Relaxed surfaces of Co6AlGe (P4/mmm)

Miller indices refer to the conventional cell with roughly a = 4.0 Å, c = 5.7 Å. A slab's termination, or an adsorbate's site, needn't be the most stable one. Unless it was free, the lattice is the bulk crystal's, which may come from another functional.

A (100) slab (3 Al, 18 Co and 3 Ge atoms, net moment 28.7 μB), relaxed in r2SCAN with the first 8 atoms held:
24
Lattice="3.9978 0 0 0 5.6565 0 0 0 24.0145" pbc="T T F"
Ge 1.999 0 11.008
Co 0 1.397 11.008
Co 1.999 2.828 11.008
Co 0 4.259 11.008
Co 0 0 13.007
Co 1.999 1.397 13.007
Al 0 2.828 13.007
Co 1.999 4.259 13.007
Ge 1.999 0 6.833
Co 0 1.445 7.046
Co 0 4.212 7.046
Co 1.999 2.828 7.121
Co 0 0 8.92
Co 1.999 1.362 9.019
Al 0 2.828 9.026
Co 1.999 4.295 9.019
Ge 1.999 0 14.968
Co 0 1.434 15.01
Co 0 4.222 15.01
Co 1.999 2.828 15.065
Co 1.999 1.361 16.923
Co 1.999 4.296 16.923
Co 0 0 16.969
Al 0 2.828 17.148

A (112) slab (6 Al, 36 Co and 6 Ge atoms, net moment 57.5 μB), relaxed in r2SCAN:
48
Lattice="5.6537 0 0 0 7.9976 0 0 0 24.0409" pbc="T T F"
Ge 0 5.979 6.826
Al 0 2.015 6.906
Co 2.827 1.967 7.111
Co 1.47 4.012 7.1
Co 4.184 4.012 7.1
Co 2.827 6.027 7.087
Co 1.437 7.981 7.066
Co 4.217 7.981 7.066
Co 0 4.012 8.933
Co 1.37 2.008 9.041
Co 4.284 2.008 9.041
Co 1.373 5.992 9.024
Co 4.28 5.992 9.024
Co 0 7.988 8.966
Al 2.827 7.995 9.036
Ge 2.827 4.001 9.065
Co 1.406 0.014 11.028
Co 4.248 0.014 11.028
Co 2.827 2.003 11.006
Co 1.396 3.986 11.004
Co 4.258 3.986 11.004
Co 2.827 6.001 11.004
Ge 0 1.999 11.053
Al 0 5.998 11.051
Co 0 0.004 13.035
Ge 2.827 0.007 12.988
Co 1.421 1.992 13.012
Co 4.233 1.992 13.012
Co 0 4.003 13.036
Al 2.827 4.006 12.99
Co 1.431 6.018 13.037
Co 4.222 6.018 13.037
Al 0 2.009 15.005
Co 1.453 4.012 15.017
Co 4.2 4.012 15.017
Ge 0 6.003 14.976
Co 1.457 7.995 14.999
Co 4.197 7.995 14.999
Co 2.827 2.016 15.075
Co 2.827 5.992 15.108
Co 0 0.039 16.93
Co 1.357 5.992 16.941
Co 4.296 5.992 16.941
Co 1.39 2.023 16.975
Co 4.264 2.023 16.975
Co 0 3.977 16.954
Al 2.827 7.988 17.135
Ge 2.827 4.024 17.215

A (001) slab (4 Al, 24 Co and 4 Ge atoms, net moment 39.5 μB), relaxed in r2SCAN:
32
Lattice="5.6537 0 0 0 5.6537 0 0 0 25.333" pbc="T T F"
Co 0 0 7.145
Ge 2.827 0 7.146
Co 1.379 1.493 8.439
Co 4.275 1.493 8.439
Co 1.379 4.16 8.439
Co 4.275 4.16 8.439
Co 2.827 0 9.746
Al 0 0 9.815
Co 0 2.827 9.813
Al 2.827 2.827 9.887
Co 1.41 1.399 11.274
Co 4.244 1.399 11.274
Co 1.41 4.255 11.274
Co 4.244 4.255 11.274
Co 0 0 12.672
Ge 2.827 0 12.662
Ge 0 2.827 12.672
Co 2.827 2.827 12.661
Co 1.417 1.428 14.059
Co 4.237 1.428 14.059
Co 1.417 4.226 14.059
Co 4.237 4.226 14.059
Al 0 0 15.446
Co 2.827 0 15.52
Al 2.827 2.827 15.518
Co 0 2.827 15.587
Co 1.448 1.333 16.894
Co 4.206 1.333 16.894
Co 1.448 4.32 16.894
Co 4.206 4.32 16.894
Ge 0 2.827 18.187
Co 2.827 2.827 18.188

A (113) slab (7 Al, 42 Co and 7 Ge atoms, net moment 68.1 μB), relaxed in r2SCAN with the first 20 atoms held:
56
Lattice="5.6537 0 0 2.8269 10.194 0 0 0 24.6221" pbc="T T F"
Co 4.24 7.442 10.525
Co 7.067 7.442 10.525
Co 2.827 9.412 10.931
Al 5.654 9.412 10.931
Co 1.413 1.188 11.338
Co 4.24 1.188 11.338
Ge 2.827 3.139 11.716
Co 5.654 3.139 11.716
Co 1.413 5.09 12.094
Co 4.24 5.09 12.094
Al 2.827 7.06 12.5
Co 5.654 7.06 12.5
Co 4.24 9.03 12.906
Co 7.067 9.03 12.906
Co 2.827 0.787 13.284
Ge 5.654 0.787 13.284
Co 1.413 2.738 13.662
Co 4.24 2.738 13.662
Co 2.827 4.708 14.069
Al 5.654 4.708 14.069
Ge 2.827 0.061 7.047
Co 5.654 0.091 7.131
Co 1.381 1.99 7.431
Co 4.273 1.99 7.431
Al 2.826 3.974 7.699
Co 5.654 3.88 7.883
Co 4.309 5.866 8.268
Co 6.999 5.867 8.268
Ge 2.827 7.789 8.428
Co 5.654 7.842 8.537
Co 4.224 9.762 8.977
Co 7.084 9.762 8.977
Co 2.827 1.563 9.303
Al 5.654 1.575 9.38
Co 1.45 3.543 9.782
Co 4.205 3.543 9.782
Co 2.827 5.517 10.079
Ge 5.654 5.481 10.195
Co 4.206 6.665 14.467
Co 7.101 6.665 14.467
Ge 5.654 8.631 14.814
Co 2.827 8.593 14.938
Co 1.373 0.371 15.201
Co 4.281 0.372 15.201
Al 2.827 2.347 15.586
Co 5.654 2.403 15.742
Co 1.386 4.32 16.035
Co 4.268 4.32 16.035
Co 5.654 6.262 16.37
Ge 2.827 6.251 16.604
Co 4.294 8.235 16.734
Co 7.012 8.236 16.734
Co 2.827 0.1 17.097
Al 2.827 10.165 17.286
Co 1.431 1.974 17.484
Co 4.223 1.974 17.484
